Relaxed structures from a DFT study of an O vacancy near the interface of HfO2/SiO2 on Si(001)

They can include metastable forms and reference structures, such as a clean host or a free molecule. Learned potentials proposed many of the starting structures, and made any amorphous part.

A reaction's end (FH5Hf33O129Si122), relaxed in r2SCAN:
290
Lattice="10.8885 0 0 0 10.8885 0 1.0762 -0.3654 37.9438" pbc="T T T"
O 2.81 2.78 0.119
O 8.267 8.163 0.161
Si 9.423 9.306 0.229
Si 3.999 3.895 0.26
Si 1.558 1.771 0.399
Si 1.963 7.08 0.358
Si 4.049 9.425 0.355
Si 7.479 1.836 0.542
Si 7.163 7.008 0.46
Si 9.142 3.619 0.559
Si 0.197 8.185 1.502
Si 2.788 0.088 1.568
Si 5.636 2.82 1.613
Si 8.451 0.062 1.678
Si 2.997 5.505 1.692
Si 5.581 8.239 1.679
Si 0.057 2.811 1.812
Si 8.27 5.424 1.752
Si 4.224 1.421 2.923
Si 9.735 6.84 2.947
Si 1.48 9.577 2.949
Si 1.511 4.208 3.021
Si 6.976 9.621 2.979
Si 6.881 4.152 3.111
Si 4.3 6.86 3.084
Si 9.738 1.345 3.153
Si 5.576 0.071 4.321
Si 2.874 2.784 4.312
Si 2.859 8.239 4.333
Si 8.34 8.215 4.294
Si 0.207 -0.005 4.442
Si 8.296 2.754 4.39
Si 0.161 5.539 4.384
Si 5.598 5.519 4.481
Si 1.55 1.429 5.726
Si 6.917 1.411 5.716
Si 4.189 4.132 5.729
Si 9.676 4.148 5.715
Si 1.505 6.9 5.72
Si 7.003 6.899 5.74
Si 9.659 9.548 5.717
Si 4.226 9.599 5.701
Si 8.293 0.046 7.041
Si 2.89 0.076 7.09
Si 5.566 2.779 7.062
Si 11.044 2.786 7.065
Si 2.844 5.518 7.059
Si 8.332 5.513 7.091
Si 5.6 8.248 7.068
Si 11.008 8.211 7.08
Si 9.643 1.421 8.387
Si 6.922 4.149 8.399
Si 1.499 4.172 8.429
Si 4.221 6.864 8.401
Si 1.471 9.595 8.392
Si 6.954 9.609 8.438
Si 4.242 1.442 8.458
Si 9.679 6.862 8.475
Si 10.984 0.053 9.74
Si 8.274 2.785 9.738
Si 2.835 8.231 9.718
Si 5.615 0.091 9.8
Si 2.884 2.843 9.782
Si 5.561 5.491 9.766
Si 11.036 5.498 9.823
Si 8.291 8.233 9.802
Si 1.473 1.449 11.012
Si 4.196 9.59 11.044
Si 9.615 4.124 11.108
Si 1.53 6.885 11.142
Si 6.898 6.851 11.115
Si 6.947 1.481 11.18
Si 4.24 4.176 11.216
Si 9.637 9.613 11.163
Si 2.871 0.138 12.321
Si 10.979 2.718 12.392
Si 5.474 8.196 12.416
Si 8.259 0.087 12.535
Si 8.265 5.497 12.463
Si 11.048 8.252 12.471
Si 5.61 2.823 12.609
Si 2.888 5.577 12.564
Si 1.423 4.136 13.684
Si 6.756 9.607 13.739
Si 1.586 9.667 13.693
Si 4.177 1.392 13.832
Si 9.635 6.896 13.763
Si 9.703 1.374 13.885
Si 6.973 4.208 13.994
Si 4.199 6.961 14.016
Si 2.546 2.591 15.007
Si 10.81 5.307 15.021
Si 8.068 8.157 14.959
Si 0.49 0.241 15.137
Si 3.211 8.83 15.147
Si 5.013 10.468 15.094
Si 8.674 3.029 15.162
Si 5.907 5.92 15.288
O 1.486 1.471 15.57
O 9.753 4.185 15.644
O 7.034 7.055 15.634
H 8.756 9.061 15.902
H 0.693 5.951 16.109
O 3.1 3.352 16.338
H 5.445 -0.041 16.47
O 8.213 2.216 16.507
O 2.442 8.698 16.628
O 11.167 10.308 16.554
O 5.332 5.469 16.749
Si 1.254 9.404 17.502
F 8.706 7.717 17.616
Si 2.736 3.345 17.913
Si 7.981 2.672 18.042
O 6.621 3.55 18
O 1.217 3.902 18.134
Si 5.466 4.67 18.138
O 10.284 5.824 18.178
O 11.203 8.285 18.206
O 2.845 1.843 18.485
O 9.377 3.38 18.525
Si 9.94 7.349 18.515
O 3.97 4.185 18.573
O 1.947 10.273 18.677
Si 10.669 4.36 18.757
O 7.604 1.426 18.982
O 6.033 5.585 19.353
Si 2.178 0.773 19.483
O 0.718 1.385 19.905
O 9.313 7.558 19.988
O 6.898 9.978 20.043
Si 7.717 0.486 20.289
O 10.848 4.568 20.34
O 9.326 0.25 20.486
O 3.072 0.563 20.808
Si 6.459 5.155 20.861
Si 10.585 1.043 21.091
O 7.918 4.52 21.137
Hf 6.103 8.728 21.34
O 5.334 4.129 21.46
Si 9.314 7.937 21.54
O 6.461 6.601 21.603
O 7.218 1.156 21.667
O 3.277 5.731 21.695
Hf 9.784 4.407 21.926
O 4.238 8.175 21.874
O 10.32 9.052 21.929
O 10.127 2.367 21.988
O 2.891 3.111 22.129
Si 3.921 4.333 22.196
O 1.618 7.733 22.154
O 7.897 8.461 22.222
O 11.366 0.32 22.323
O 9.484 6.532 22.374
Si 3.073 7.176 22.386
O 5.546 10.181 22.601
Hf 3.165 1.037 22.727
O 11.349 4.767 23.22
Hf 0.844 9.255 23.242
O 2.754 9.951 23.297
Hf 6.655 0.799 23.541
Hf 7.603 6.564 23.459
O 4.931 1.852 23.565
O 1.708 1.824 23.832
O 3.887 4.537 23.864
O 6.501 4.919 23.876
Hf 10.537 1.532 24
O 8.491 1.919 24.066
O 8.903 4.788 24.059
O 3.39 7.179 24.064
O 5.915 7.544 24.135
Hf 4.527 9.168 24.185
Hf 1.91 3.823 24.261
O 11.54 7.813 24.714
Hf 10.466 6.029 24.762
O 10.739 10.591 24.758
O 8.768 7.426 24.872
O 6.29 10.109 24.926
Hf 5.066 5.851 25.036
Hf 7.548 3.539 25.076
O 3.782 0.275 25.157
O 11.054 3.028 25.317
O 1.412 5.459 25.521
O 6.612 1.628 25.553
Hf 4.568 2.135 25.729
O 2.775 3 25.98
O 5.62 3.952 25.995
Hf 2.208 7.286 26.069
O 3.765 8.728 26.078
O 6.742 6.223 26.358
O 3.792 5.973 26.55
O 8.662 9.747 26.554
O 9.845 5.972 26.651
Hf 8.338 7.555 26.846
Hf 10.577 10.396 26.832
Hf 6.888 10.62 26.787
O 1.511 0.742 26.901
O 1.331 9.092 26.917
O 8.034 3.719 26.962
Hf 3.074 10.437 26.966
O 9.966 1.419 27.076
Hf 0.985 2.679 27.219
O 4.731 0.9 27.408
O 6.538 8.801 27.588
Hf 6.546 4.886 27.938
O 1.996 6.882 28.12
O 10.012 7.921 28.067
O 7.304 1.108 28.223
O 10.428 3.879 28.241
Hf 8.919 2.462 28.422
O 2.265 3.772 28.376
O 4.928 3.68 28.533
Hf 3.429 5.437 28.549
O 8.063 6.141 28.586
Hf 9.997 5.819 28.783
O 5.263 6.381 28.88
O 2.809 9.686 28.928
O 10.656 10.309 28.903
Hf 0.872 8.481 29.019
Hf 5.622 1.862 29.227
O 0.946 1.836 29.378
O 7.327 3.431 29.436
Hf 5.785 8.319 29.415
O 5.443 10.473 29.696
O 3.752 1.489 29.93
O 11.108 6.899 30.146
Hf 2.373 2.941 30.243
O 9.305 1.855 30.318
O 2.928 5.092 30.427
O 7.404 8.183 30.382
Hf 10.918 0.46 30.623
Hf 3.646 10.354 30.566
O 9.549 4.648 30.75
O 4.434 8.457 30.926
O 0.919 9.336 30.922
O 5.86 2.484 31.262
Hf 7.939 3.221 31.425
O 1.958 0.836 31.627
O 1.056 3.664 31.68
Si 10.58 4.485 31.972
Si 7.72 8.373 31.955
O 3.497 3.349 32.107
O 7.067 4.91 32.07
O 9.176 7.801 32.22
Hf 11.168 7.838 32.16
O 9.887 0.068 32.309
O 2.397 7.191 32.279
O 7.472 9.92 32.331
Si 4.837 2.574 32.529
Hf 2.515 5.162 32.489
O 7.804 1.676 32.645
O 11.237 5.787 32.652
O 3.215 9.815 32.728
O 6.499 7.563 32.762
Si 8.409 0.219 32.941
O 4.27 1.087 32.901
Si 2.752 0.452 33.018
O 4.718 5.918 32.961
Hf 4.059 7.929 32.979
O 9.735 3.578 33.063
Si 6.368 5.911 33.092
O 5.444 3.306 33.852
O 11.193 8.722 33.931
O 1.914 0.763 34.325
O 2.423 5.186 34.448
O 7.178 5.809 34.501
O 8.242 0.048 34.564
Si 9.957 3.43 34.725
O 3.405 7.604 34.833
O 11.485 2.877 35.048
O 9.243 7.463 35.225
O 3.466 2.537 35.315
O 8.758 2.507 35.252
O 9.625 4.909 35.275
Si 1.933 1.959 35.431
Si 5.092 2.798 35.375
Si 10.735 8.144 35.355
O 6.169 1.565 35.531
Si 8.473 6.056 35.46
Si 2.419 6.45 35.453
Si 7.782 1.237 35.556
O 11.802 6.989 35.736
O 5.411 3.826 36.599
O 10.774 9.247 36.577
O 1.825 1.284 36.898
O 2.831 5.882 36.919
O 7.838 6.005 36.953
O 8.125 0.783 37.057
H 5.763 9.629 37.081
H 10.712 3.67 37.175
O 4.034 7.927 37.839

A reaction's end (H4Hf33O129Si122), relaxed in r2SCAN:
288
Lattice="10.8885 0 0 0 10.8885 0 1.0762 -0.3654 37.9438" pbc="T T T"
O 2.885 2.734 0.134
O 8.353 8.114 0.189
Si 4.062 3.862 0.275
Si 9.491 9.275 0.252
Si 1.619 1.742 0.411
Si 2.036 7.059 0.364
Si 4.139 9.396 0.419
Si 7.23 6.978 0.49
Si 7.54 1.807 0.559
Si 9.214 3.589 0.601
Si 0.277 8.159 1.538
Si 2.859 0.062 1.613
Si 5.707 2.792 1.649
Si 8.517 0.029 1.708
Si 3.061 5.473 1.712
Si 5.669 8.205 1.746
Si 8.341 5.395 1.797
Si 0.135 2.776 1.853
Si 4.307 1.388 2.979
Si 9.821 6.805 3.001
Si 1.565 9.54 3.001
Si 1.599 4.168 3.072
Si 4.377 6.811 3.129
Si 7.073 9.583 3.052
Si 9.819 1.303 3.192
Si 6.962 4.112 3.161
Si 5.669 0.039 4.392
Si 8.388 2.716 4.445
Si 2.968 2.751 4.385
Si 0.255 5.501 4.447
Si 2.951 8.2 4.392
Si 8.445 8.179 4.381
Si 0.295 -0.039 4.498
Si 5.684 5.478 4.541
Si 1.646 1.382 5.8
Si 7.023 1.375 5.795
Si 4.293 4.093 5.816
Si 9.774 4.1 5.786
Si 7.098 6.846 5.819
Si 1.611 6.857 5.795
Si 9.779 9.513 5.811
Si 4.326 9.552 5.775
Si 8.407 0.013 7.134
Si 2.993 0.028 7.176
Si 0.256 2.739 7.15
Si 5.682 2.744 7.156
Si 2.956 5.487 7.154
Si 8.438 5.459 7.182
Si 0.253 8.173 7.181
Si 5.704 8.203 7.158
Si 4.361 1.391 8.541
Si 9.762 1.374 8.507
Si 1.606 4.129 8.511
Si 7.046 4.092 8.527
Si 4.341 6.821 8.523
Si 1.621 9.537 8.529
Si 7.074 9.561 8.525
Si 9.791 6.822 8.557
Si 5.743 0.042 9.893
Si 11.102 -0.016 9.861
Si 8.394 2.721 9.894
Si 3.005 2.801 9.854
Si 5.703 5.461 9.897
Si 11.148 5.462 9.91
Si 3.005 8.193 9.901
Si 8.414 8.189 9.903
Si 1.615 1.394 11.089
Si 9.728 4.121 11.231
Si 4.423 9.552 11.241
Si 7.071 1.363 11.332
Si 4.368 4.116 11.303
Si 1.634 6.829 11.264
Si 7.043 6.837 11.268
Si 9.75 9.537 11.307
Si 3.026 0.107 12.423
Si 11.112 2.679 12.437
Si 3.031 5.529 12.649
Si 8.396 5.501 12.641
Si 11.146 8.172 12.633
Si 8.366 -0.054 12.749
Si 5.728 2.748 12.701
Si 5.759 8.206 12.699
Si 1.587 4.041 13.728
Si 1.719 9.625 13.751
Si 9.823 1.351 13.914
Si 4.341 1.312 13.971
Si 9.786 6.835 14.048
Si 7.058 4.156 14.075
Si 4.322 6.945 14.098
Si 7.096 9.457 14.287
Si 0.58 0.206 15.137
Si 2.665 2.507 15.084
Si 11.004 5.162 15.111
Si 8.768 2.971 15.202
Si 3.303 8.791 15.253
Si 5.145 10.399 15.299
Si 5.913 5.799 15.391
O 1.605 1.382 15.624
O 9.909 4.054 15.709
Si 8.368 7.816 15.743
O 7.132 6.74 15.963
H 0.915 5.768 16.2
O 3.057 3.332 16.428
O 8.184 2.174 16.507
O 11.149 10.262 16.518
H 5.375 -0.034 16.702
O 5.071 5.411 16.735
O 2.457 8.667 16.691
Si 1.209 9.357 17.497
O 6.443 3.539 17.851
O 9.951 5.882 17.922
Si 7.824 2.704 17.994
Si 2.557 3.362 17.966
Si 9.641 7.482 18.036
O 1.032 3.961 18.077
Si 5.275 4.626 18.124
O 11.087 8.232 18.076
O 9.183 3.45 18.513
O 2.627 1.864 18.552
Si 10.454 4.488 18.617
O 3.797 4.179 18.66
O 1.846 10.23 18.702
O 7.383 1.494 18.944
O 5.921 5.548 19.287
Si 1.998 0.741 19.514
O 8.916 7.747 19.523
O 11.398 1.291 19.883
O 6.603 10.074 19.958
Si 7.472 0.546 20.234
O 10.681 4.777 20.182
O 9.069 0.262 20.411
Si 6.354 5.178 20.804
O 2.866 0.564 20.862
Si 10.326 1.038 21.038
O 7.795 4.519 21.078
Si 9.156 7.991 21.126
Hf 5.957 8.802 21.296
O 5.254 4.144 21.435
O 6.341 6.659 21.49
O 10.351 8.929 21.486
O 7.025 1.214 21.626
O 3.227 5.754 21.646
Hf 9.692 4.477 21.798
O 9.988 2.427 21.881
O 4.103 8.235 21.858
O 9.272 6.587 22.001
O 7.833 8.58 21.991
O 1.512 7.68 22.13
O 2.817 3.141 22.156
Si 3.857 4.362 22.183
O 10.955 0.265 22.32
Si 2.979 7.18 22.35
O 5.347 10.284 22.558
Hf 3.107 1.028 22.771
O 11.264 4.824 23.122
Hf 11.527 9.22 23.074
Hf 7.562 6.65 23.294
O 2.526 9.95 23.267
Hf 6.538 0.856 23.518
O 4.864 1.963 23.566
O 1.542 1.808 23.701
O 3.807 4.603 23.838
O 6.445 5.025 23.799
Hf 10.391 1.537 23.942
O 8.833 4.881 23.918
O 8.369 1.99 23.984
O 3.316 7.209 24.025
O 5.852 7.629 24.005
Hf 4.397 9.197 24.103
Hf 1.808 3.825 24.151
O 11.428 7.83 24.631
Hf 10.401 6.034 24.717
O 10.597 10.602 24.719
O 8.702 7.46 24.758
O 6.182 10.155 24.874
O 3.676 0.339 25.027
Hf 7.472 3.618 24.989
Hf 5.014 5.935 24.961
O 10.965 3.077 25.239
O 1.35 5.482 25.448
O 6.548 1.681 25.525
Hf 4.51 2.207 25.698
O 2.681 3.009 25.876
O 5.557 4.02 25.906
Hf 2.124 7.321 25.987
O 3.684 8.775 26.007
O 6.67 6.284 26.305
O 3.732 6.031 26.487
O 8.57 9.776 26.502
O 9.757 6.003 26.589
Hf 6.784 -0.238 26.738
O 1.425 0.78 26.834
Hf 8.271 7.594 26.758
O 1.251 9.124 26.846
Hf 10.491 10.424 26.771
O 7.966 3.765 26.882
Hf 2.989 10.478 26.881
O 9.896 1.458 27.018
Hf 0.911 2.721 27.14
O 4.66 0.893 27.327
O 6.465 8.825 27.541
Hf 6.483 4.925 27.873
O 1.912 6.907 28.048
O 9.946 7.954 27.997
O 7.236 1.143 28.169
O 10.361 3.923 28.184
O 2.217 3.798 28.3
Hf 8.847 2.503 28.358
O 4.882 3.674 28.437
Hf 3.352 5.481 28.474
O 7.997 6.182 28.531
Hf 9.929 5.866 28.733
O 5.198 6.398 28.83
O 2.749 9.724 28.843
O 10.596 10.34 28.859
Hf 11.698 8.521 28.958
Hf 5.573 1.886 29.191
O 0.904 1.878 29.336
O 7.277 3.482 29.388
Hf 5.746 8.338 29.376
O 5.381 10.495 29.643
O 3.704 1.515 29.882
O 11.041 6.95 30.096
Hf 2.337 2.982 30.187
O 9.254 1.886 30.252
O 2.882 5.124 30.363
O 7.361 8.221 30.36
Hf 3.574 10.368 30.503
Hf 10.88 0.5 30.568
O 9.523 4.67 30.732
O 4.384 8.481 30.875
O 0.914 9.372 30.867
O 5.837 2.507 31.224
Hf 7.912 3.255 31.379
O 1.926 0.869 31.596
O 1.044 3.698 31.646
Si 7.698 8.419 31.928
Si 10.565 4.514 31.95
O 3.496 3.396 32.055
O 7.063 4.936 32.074
Hf 11.154 7.88 32.126
O 2.385 7.222 32.247
O 9.162 7.861 32.186
O 9.869 0.104 32.263
O 7.45 9.966 32.307
Si 4.82 2.608 32.503
Hf 2.504 5.195 32.45
O 7.801 1.722 32.619
O 11.225 5.828 32.607
O 6.493 7.601 32.749
O 3.193 9.848 32.685
Si 8.398 0.261 32.914
O 4.243 1.128 32.875
O 4.717 5.956 32.938
Hf 4.045 7.965 32.946
Si 2.73 0.486 32.983
O 9.757 3.604 33.062
Si 6.368 5.949 33.09
O 5.434 3.319 33.838
O 11.189 8.724 33.92
O 1.919 0.79 34.311
O 2.43 5.214 34.413
O 8.26 0.081 34.539
O 7.18 5.85 34.505
Si 9.981 3.451 34.722
O 3.406 7.634 34.805
O 11.506 2.893 35.069
O 9.252 7.479 35.239
O 3.485 2.55 35.326
O 8.786 2.525 35.252
O 9.635 4.926 35.276
Si 1.955 1.966 35.441
Si 5.113 2.806 35.37
Si 2.439 6.467 35.434
Si 10.751 8.148 35.356
O 6.199 1.579 35.52
Si 8.481 6.071 35.47
Si 7.813 1.254 35.557
O 11.818 6.99 35.726
O 5.447 3.815 36.611
O 10.813 9.233 36.596
O 1.873 1.279 36.908
O 2.879 5.909 36.899
O 7.871 6.005 36.976
O 8.168 0.796 37.057
H 10.775 3.654 37.217
H 5.87 9.603 37.156
O 4.137 7.893 37.878

A reaction's end (FH5Hf33O129Si122), relaxed in HSE06:
290
Lattice="10.8885 0 0 0 10.8885 0 1.0762 -0.3654 37.9438" pbc="T T T"
O 2.884 2.71 0.166
O 8.35 8.098 0.223
Si 4.057 3.837 0.296
Si 9.489 9.255 0.272
Si 1.62 1.718 0.429
Si 2.032 7.047 0.375
Si 4.134 9.382 0.445
Si 7.226 6.965 0.509
Si 7.532 1.788 0.583
Si 9.202 3.563 0.634
Si 2.854 0.044 1.636
Si 0.272 8.139 1.554
Si 8.51 0.006 1.722
Si 5.699 2.772 1.672
Si 3.052 5.453 1.72
Si 8.332 5.377 1.815
Si 5.664 8.186 1.764
Si 0.131 2.751 1.867
Si 4.301 1.369 2.997
Si 9.816 6.785 3.011
Si 1.559 9.519 3.015
Si 1.592 4.148 3.081
Si 4.37 6.787 3.139
Si 7.067 9.562 3.065
Si 9.812 1.279 3.203
Si 6.954 4.093 3.176
Si 5.663 0.017 4.401
Si 2.96 2.732 4.393
Si 2.946 8.177 4.398
Si 8.439 8.156 4.388
Si 8.382 2.695 4.451
Si 0.247 5.479 4.453
Si 0.288 10.826 4.508
Si 5.675 5.457 4.551
Si 1.64 1.361 5.804
Si 7.018 1.353 5.798
Si 4.285 4.072 5.821
Si 9.769 4.077 5.789
Si 1.604 6.834 5.797
Si 7.093 6.824 5.823
Si 4.32 9.529 5.779
Si 9.772 9.489 5.815
Si 8.401 -0.01 7.133
Si 2.987 0.007 7.175
Si 0.25 2.716 7.151
Si 5.675 2.721 7.154
Si 8.431 5.435 7.181
Si 2.948 5.465 7.154
Si 0.246 8.149 7.18
Si 5.699 8.181 7.157
Si 4.354 1.369 8.537
Si 9.756 1.351 8.503
Si 1.599 4.106 8.508
Si 7.04 4.066 8.521
Si 4.335 6.798 8.517
Si 1.613 9.515 8.52
Si 7.07 9.536 8.523
Si 9.785 6.798 8.552
Si 2.997 2.778 9.85
Si 5.739 0.02 9.882
Si 11.094 -0.041 9.851
Si 8.388 2.696 9.886
Si 5.697 5.435 9.885
Si 11.141 5.439 9.903
Si 2.998 8.172 9.886
Si 8.408 8.162 9.897
Si 1.604 1.368 11.078
Si 9.719 4.097 11.22
Si 1.63 6.81 11.246
Si 4.416 9.529 11.219
Si 7.069 1.335 11.323
Si 4.364 4.093 11.291
Si 7.035 6.806 11.255
Si 9.745 9.512 11.295
Si 3.023 0.084 12.402
Si 11.101 2.655 12.423
Si 3.028 5.513 12.626
Si 8.387 5.472 12.631
Si 11.143 8.147 12.615
Si 8.355 -0.089 12.736
Si 5.724 2.721 12.684
Si 5.752 8.187 12.668
Si 1.585 4.024 13.697
Si 1.721 9.599 13.728
Si 4.339 1.285 13.947
Si 9.816 1.317 13.899
Si 9.78 6.811 14.024
Si 7.045 4.127 14.069
Si 4.321 6.931 14.07
Si 7.091 9.405 14.261
Si 0.599 0.193 15.105
Si 2.673 2.503 15.051
Si 10.996 5.136 15.079
Si 8.767 2.944 15.186
Si 3.306 8.773 15.23
Si 5.147 10.367 15.26
Si 5.91 5.792 15.369
O 1.602 1.388 15.569
O 9.901 4.029 15.676
Si 8.367 7.795 15.717
O 7.148 6.703 15.935
H 0.905 5.733 16.171
O 3.049 3.324 16.401
O 8.215 2.148 16.543
O 11.206 10.272 16.497
H 5.372 -0.065 16.661
O 5.053 5.445 16.715
O 2.483 8.662 16.68
H 8.291 0.519 16.777
F 8.3 10.486 16.981
Si 1.239 9.361 17.482
O 6.48 3.612 17.773
Si 2.564 3.364 17.941
O 9.985 5.912 17.907
Si 7.836 2.774 18.012
Si 9.648 7.51 18.002
O 11.095 8.254 18.046
O 1.054 3.99 18.074
Si 5.279 4.654 18.095
O 2.616 1.872 18.534
O 9.203 3.503 18.49
O 3.818 4.166 18.625
Si 10.484 4.53 18.611
O 1.872 10.232 18.693
O 7.358 1.61 18.993
O 5.913 5.552 19.279
Si 2.003 0.746 19.501
O 8.933 7.771 19.497
O 11.401 1.281 19.875
O 6.582 10.137 19.948
Si 7.464 0.593 20.233
O 10.685 4.798 20.178
O 9.059 0.304 20.384
O 2.871 0.594 20.849
Si 6.342 5.201 20.799
Si 10.321 1.056 21.025
O 7.781 4.545 21.074
Si 9.153 8.006 21.101
Hf 5.95 8.837 21.268
O 5.243 4.176 21.436
O 6.325 6.684 21.475
O 10.339 8.938 21.497
O 7.034 1.231 21.642
O 3.222 5.785 21.651
Hf 9.684 4.501 21.789
O 9.99 2.446 21.864
O 4.11 8.262 21.861
O 9.258 6.604 21.979
O 7.822 8.592 21.951
O 1.521 7.719 22.124
O 2.817 3.175 22.164
Si 3.852 4.396 22.188
O 10.931 0.281 22.313
Si 2.983 7.214 22.351
O 5.365 10.292 22.562
Hf 3.097 1.055 22.759
O 11.243 4.836 23.124
Hf 11.526 9.245 23.07
Hf 7.551 6.674 23.278
O 2.529 9.982 23.259
Hf 6.537 0.875 23.523
O 4.852 1.967 23.565
O 1.53 1.836 23.678
O 3.802 4.634 23.839
O 6.442 5.053 23.805
Hf 10.388 1.565 23.928
O 8.823 4.906 23.905
O 8.365 2.021 23.988
O 3.314 7.241 24.023
O 5.849 7.644 24.013
Hf 4.399 9.22 24.102
Hf 1.802 3.849 24.152
O 11.422 7.853 24.624
Hf 10.391 6.058 24.709
O 10.597 10.639 24.718
O 8.692 7.468 24.75
O 6.179 10.18 24.883
O 3.67 0.354 25.039
Hf 7.466 3.646 24.993
Hf 5.014 5.954 24.97
O 10.97 3.088 25.238
O 1.341 5.509 25.433
O 6.54 1.707 25.516
Hf 4.504 2.217 25.691
O 2.675 3.025 25.866
O 5.551 4.038 25.906
Hf 2.12 7.341 25.984
O 3.674 8.797 26.003
O 6.665 6.297 26.314
O 3.722 6.056 26.487
O 8.575 9.793 26.504
O 9.75 6.023 26.584
Hf 6.788 -0.222 26.743
O 1.427 0.797 26.844
Hf 8.27 7.606 26.758
Hf 10.496 10.453 26.768
O 7.953 3.78 26.89
O 1.247 9.142 26.851
Hf 2.988 10.492 26.89
O 9.903 1.482 27.033
Hf 0.907 2.735 27.142
O 4.661 0.913 27.326
O 6.479 8.844 27.552
Hf 6.482 4.943 27.882
O 1.905 6.921 28.044
O 9.945 7.956 28.001
O 7.231 1.164 28.167
O 10.356 3.94 28.186
O 2.217 3.807 28.301
Hf 8.842 2.524 28.365
O 4.885 3.696 28.449
Hf 3.345 5.496 28.472
O 7.996 6.198 28.531
Hf 9.929 5.886 28.729
O 5.188 6.419 28.83
O 2.747 9.735 28.853
O 10.598 10.349 28.854
Hf 11.693 8.534 28.958
Hf 5.57 1.902 29.193
O 0.903 1.894 29.351
O 7.275 3.493 29.399
Hf 5.75 8.355 29.384
O 5.376 10.504 29.634
O 3.707 1.528 29.889
O 11.037 6.962 30.095
O 9.243 1.888 30.249
Hf 2.339 2.997 30.19
O 2.874 5.128 30.36
O 7.357 8.24 30.376
Hf 3.578 10.383 30.509
Hf 10.873 0.507 30.567
O 9.53 4.656 30.764
O 4.397 8.505 30.888
O 0.895 9.378 30.866
O 5.843 2.506 31.237
Hf 7.913 3.26 31.389
O 1.926 0.865 31.6
O 1.059 3.705 31.66
Si 7.706 8.433 31.939
O 3.511 3.414 32.048
Si 10.578 4.51 31.974
O 7.069 4.937 32.099
Hf 11.155 7.885 32.132
O 9.167 7.874 32.186
O 9.872 0.116 32.266
O 2.397 7.232 32.252
O 7.46 9.976 32.324
Si 4.819 2.613 32.509
Hf 2.513 5.208 32.452
O 7.817 1.732 32.63
O 11.239 5.834 32.603
O 3.199 9.858 32.69
O 6.51 7.61 32.762
Si 8.409 0.271 32.925
O 4.232 1.139 32.873
Si 2.727 0.491 32.987
O 4.735 5.976 32.95
Hf 4.054 7.975 32.956
O 9.793 3.606 33.099
Si 6.382 5.961 33.106
O 5.423 3.309 33.853
O 11.181 8.715 33.933
O 1.918 0.794 34.315
O 2.444 5.23 34.413
O 8.274 0.087 34.547
O 7.191 5.86 34.52
Si 10 3.447 34.755
O 3.419 7.644 34.813
O 11.521 2.89 35.112
O 3.494 2.527 35.349
O 8.809 2.513 35.274
O 9.633 4.915 35.31
O 9.265 7.465 35.261
Si 5.118 2.788 35.383
Si 2.455 6.476 35.438
Si 10.759 8.14 35.37
O 6.215 1.575 35.521
Si 1.964 1.95 35.463
Si 8.486 6.066 35.492
Si 7.827 1.252 35.571
O 11.837 6.994 35.733
O 5.446 3.784 36.635
O 10.813 9.213 36.62
O 1.888 1.249 36.922
O 2.889 5.914 36.902
O 7.869 6.004 36.992
O 8.165 0.797 37.074
H 10.752 3.62 37.246
H 5.862 9.591 37.181
O 4.129 7.886 37.91
